Relaxed structures from a DFT study of a free-standing (100) film of 8 cation layers cut from tetragonal (P42/nmc) ZrO2; indexed on a 3.6 × 3.6 × 5.2 Å cell, with 1 × (O replaced by 2 F) on each face per 37 Å² cell

They can include metastable forms, forms that only their symmetry keeps from distorting, and reference structures, such as a clean host or a free molecule. Many lattices were held, and may come from another functional. Learned potentials proposed many of the starting structures, and made any amorphous part.

A film (4 F, 30 O and 16 Zr atoms), relaxed in r2SCAN+rVV10:
50
Lattice="5.2038 0 0 0 7.1895 0 0 0 30.2" pbc="T T F"
F 2.582 6.998 6.981
O 1.097 1.924 8.71
F 4.04 4.941 8.718
Zr 2.259 0.222 8.822
O 3.596 1.898 8.803
O 1.434 5.433 8.998
Zr 2.304 3.586 9.099
Zr 4.889 1.821 10.341
O 3.574 7.045 10.427
O 0.926 0.148 10.609
Zr 5.147 5.464 10.559
O 0.901 3.534 10.676
O 3.516 3.622 10.707
O 4.193 1.669 12.321
O 1.477 5.439 12.29
Zr 2.609 0.021 12.419
O 4.102 5.455 12.413
Zr 2.503 3.635 12.515
O 1.637 1.803 12.6
Zr 0.015 1.779 14.122
O 3.638 0.022 14.216
O 3.652 3.574 14.198
O 1.007 3.657 14.166
Zr 5.173 5.437 14.163
O 1.059 7.156 14.225
O 1.588 1.846 15.975
O 4.213 1.787 15.985
Zr 2.677 3.567 16.037
O 1.64 5.345 16.034
O 4.199 5.425 16.002
Zr 2.633 0.035 16.08
O 1.012 0.01 17.601
Zr 0.144 5.369 17.685
Zr 0.039 1.792 17.781
O 3.75 3.544 17.786
O 3.662 0.137 17.88
O 1.17 3.563 17.91
O 4.335 5.374 19.494
O 1.747 5.467 19.524
O 1.725 1.663 19.592
Zr 2.708 3.537 19.642
O 4.281 1.956 19.772
Zr 2.964 7.179 19.86
Zr 0.345 5.413 21.101
O 1.217 3.567 21.203
Zr 0.393 1.589 21.377
O 4.258 7.103 21.395
F 3.815 4.058 21.485
O 1.554 7.076 21.491
F 0.074 2 23.219

A film (4 F, 30 O and 16 Zr atoms), relaxed in r2SCAN+rVV10:
50
Lattice="5.2038 0 0 0 7.1895 0 0 0 30.2" pbc="T T F"
F 2.459 6.987 6.98
F 3.639 4.58 8.044
O 1.027 1.838 8.664
Zr 2.199 0.127 8.834
O 3.503 1.787 8.904
Zr 2.268 3.523 8.995
O 1.246 5.374 9.031
Zr 4.903 1.781 10.321
O 3.608 6.867 10.402
O 3.596 3.772 10.576
O 0.972 0.151 10.691
O 0.979 3.421 10.729
Zr 0.008 5.389 10.707
O 4.141 1.711 12.262
O 1.476 5.383 12.27
Zr 2.605 7.166 12.396
Zr 2.549 3.552 12.451
O 4.069 5.397 12.508
O 1.639 1.75 12.678
Zr 5.203 1.742 14.133
O 1.033 3.632 14.149
O 3.633 0.057 14.205
O 3.661 3.481 14.199
Zr 5.176 5.376 14.223
O 1.048 7.091 14.231
O 1.54 1.807 15.943
O 4.176 1.746 16.004
Zr 2.637 3.516 16.001
O 1.587 5.296 16.046
O 4.139 5.394 15.999
Zr 2.59 0 16.057
O 0.949 7.163 17.581
Zr 0.086 5.33 17.699
Zr 5.174 1.749 17.803
O 3.676 3.51 17.782
O 3.593 0.09 17.882
O 1.098 3.515 17.919
O 4.257 5.331 19.495
O 1.663 5.428 19.518
O 1.642 1.614 19.59
Zr 2.627 3.495 19.627
O 4.198 1.915 19.775
Zr 2.885 7.134 19.857
Zr 0.264 5.368 21.105
O 1.135 3.523 21.196
Zr 0.314 1.543 21.379
O 4.178 7.061 21.394
F 3.73 4.023 21.484
O 1.474 7.03 21.492
F 5.194 1.959 23.22

A film (4 F, 30 O and 16 Zr atoms), relaxed in r2SCAN+rVV10:
50
Lattice="5.2038 0 0 0 7.1895 0 0 0 30.2" pbc="T T F"
F 2.655 0.213 6.988
F 4.068 2.283 8.716
O 1.133 5.303 8.716
O 3.63 5.308 8.823
Zr 2.297 6.994 8.823
O 1.462 1.771 9.01
Zr 2.338 3.623 9.104
O 3.615 0.175 10.421
Zr 4.925 5.394 10.356
Zr 5.177 1.755 10.582
O 3.557 3.571 10.716
O 0.932 3.686 10.665
O 0.977 7.06 10.65
O 1.502 1.805 12.282
O 4.188 5.541 12.322
Zr 2.599 0.002 12.396
O 4.124 1.727 12.432
Zr 2.542 3.589 12.517
O 1.633 5.388 12.619
O 1.065 0.068 14.146
Zr 0.012 5.414 14.148
Zr 5.176 1.806 14.203
O 3.664 3.647 14.182
O 3.678 7.168 14.226
O 1.055 3.55 14.256
O 4.138 1.906 15.997
O 4.164 5.309 16.005
O 1.544 5.466 15.963
Zr 2.622 7.184 15.961
O 1.558 1.737 16.057
Zr 2.601 3.626 16.08
O 0.962 3.624 17.52
O 3.73 7.178 17.687
Zr 0.041 1.819 17.756
Zr 5.194 5.398 17.807
O 3.664 3.649 17.944
O 1.112 7.178 17.932
O 1.613 1.957 19.466
O 1.627 5.222 19.506
Zr 2.584 7.179 19.482
O 4.199 1.59 19.644
O 4.193 5.702 19.794
Zr 2.896 3.591 19.883
O 1.353 0.003 21.166
Zr 0.332 1.859 21.219
O 4.304 3.595 21.289
Zr 0.401 5.251 21.361
O 1.575 3.54 21.541
F 4.198 0.852 22.241
F 0.121 5.58 23.212

A film (4 F, 30 O and 16 Zr atoms), relaxed in r2SCAN+rVV10:
50
Lattice="5.2038 0 0 0 7.1895 0 0 0 30.2" pbc="T T F"
F 2.471 6.992 6.982
F 3.63 4.561 8.014
O 1.028 1.839 8.663
Zr 2.201 0.129 8.836
O 3.504 1.788 8.908
Zr 2.27 3.523 8.99
O 1.249 5.376 9.031
Zr 4.907 1.785 10.321
O 3.61 6.866 10.402
O 3.601 3.779 10.57
O 0.974 0.154 10.693
O 0.984 3.423 10.73
Zr 0.012 5.391 10.709
O 4.143 1.717 12.261
O 1.481 5.385 12.272
Zr 2.555 3.555 12.447
Zr 2.608 7.169 12.396
O 4.074 5.399 12.509
O 1.643 1.754 12.678
Zr 0.003 1.746 14.132
O 1.038 3.634 14.148
O 3.637 0.061 14.204
O 3.666 3.484 14.197
Zr 5.181 5.379 14.223
O 1.052 7.094 14.229
O 1.543 1.809 15.941
O 4.179 1.751 16.002
Zr 2.641 3.518 15.997
O 1.59 5.298 16.043
O 4.142 5.397 15.997
Zr 2.592 0.002 16.055
O 0.948 7.165 17.578
Zr 0.089 5.331 17.697
Zr 5.175 1.75 17.802
O 3.678 3.514 17.781
O 3.592 0.098 17.88
O 1.1 3.517 17.916
O 4.259 5.339 19.492
O 1.664 5.431 19.515
O 1.641 1.617 19.588
Zr 2.626 3.497 19.624
O 4.197 1.918 19.774
Zr 2.887 7.137 19.855
Zr 0.264 5.372 21.102
O 1.134 3.526 21.193
Zr 0.315 1.546 21.378
O 4.179 7.064 21.394
F 3.73 4.029 21.479
O 1.475 7.033 21.49
F 5.191 1.963 23.218

A film (4 F, 30 O and 16 Zr atoms), relaxed in r2SCAN+rVV10:
50
Lattice="5.2038 0 0 0 7.1895 0 0 0 30.2" pbc="T T F"
F 2.648 0.22 6.986
F 4.065 2.288 8.715
O 1.128 5.308 8.714
O 3.626 5.314 8.82
Zr 2.293 6.999 8.822
O 1.458 1.776 9.01
Zr 2.334 3.629 9.103
O 3.612 0.18 10.42
Zr 4.921 5.399 10.354
Zr 5.174 1.76 10.58
O 0.975 7.065 10.649
O 3.553 3.578 10.714
O 0.929 3.691 10.664
O 1.499 1.81 12.281
O 4.188 5.548 12.321
Zr 2.597 0.006 12.395
O 4.121 1.734 12.431
Zr 2.54 3.593 12.517
O 1.632 5.392 12.619
O 1.064 0.073 14.145
Zr 0.012 5.419 14.147
Zr 5.175 1.81 14.201
O 3.663 3.652 14.182
O 3.677 7.173 14.226
O 1.054 3.554 14.255
O 4.139 1.91 15.997
O 4.165 5.314 16.005
O 1.545 5.47 15.961
Zr 2.623 7.188 15.962
O 1.559 1.742 16.058
Zr 2.601 3.631 16.08
O 0.963 3.628 17.52
O 3.731 7.182 17.687
Zr 0.043 1.824 17.754
Zr 5.195 5.402 17.807
O 3.664 3.653 17.943
O 1.114 7.181 17.932
O 1.614 1.961 19.466
O 1.629 5.225 19.507
Zr 2.586 7.182 19.483
O 4.201 1.595 19.642
O 4.196 5.705 19.794
Zr 2.898 3.594 19.883
O 1.356 0.007 21.167
Zr 0.333 1.861 21.217
O 4.306 3.598 21.29
Zr 0.404 5.255 21.362
O 1.577 3.542 21.54
F 4.196 0.846 22.229
F 0.129 5.583 23.214

A film (4 F, 30 O and 16 Zr atoms), relaxed in r2SCAN+rVV10:
50
Lattice="5.2038 0 0 0 7.1895 0 0 0 30.4" pbc="T T F"
F 2.8 6.924 6.975
F 3.826 4.492 8.065
O 1.264 1.716 8.659
Zr 2.482 0.029 8.824
O 3.732 1.758 8.936
Zr 2.484 3.42 9.032
O 1.466 5.326 9.082
O 3.973 6.759 10.241
Zr 5.141 1.669 10.338
O 1.227 3.292 10.722
O 3.86 3.738 10.657
Zr 0.227 5.31 10.722
O 1.334 0.143 10.798
O 4.231 1.492 12.2
O 1.676 5.254 12.202
Zr 2.739 7.127 12.443
Zr 2.798 3.561 12.489
O 4.218 5.565 12.602
O 1.767 1.837 12.85
O 4.165 3.412 14.028
Zr 0.181 1.754 14.13
O 1.406 6.926 14.09
O 1.478 3.824 14.433
Zr 0.023 5.346 14.41
O 3.985 0.187 14.461
O 3.824 5.229 15.942
Zr 2.581 0.071 15.991
O 1.129 1.596 15.968
Zr 2.423 3.662 16.273
O 1.198 5.681 16.311
O 3.645 2.006 16.373
O 0.836 3.58 17.552
O 3.586 7.042 17.8
Zr 5.008 1.857 17.917
Zr 5.067 5.48 17.955
O 0.925 0.164 18.199
O 3.577 3.924 18.203
O 1.266 5.275 19.603
Zr 2.373 0.108 19.68
O 3.945 1.678 19.749
O 1.374 2.127 19.68
Zr 2.664 3.749 20.064
O 3.83 5.851 20.163
O 1.135 0.092 21.32
Zr 0.118 2 21.374
O 4.074 3.661 21.463
Zr 0.118 5.39 21.577
O 1.338 3.702 21.744
F 3.984 0.936 22.353
F 5.001 5.685 23.425
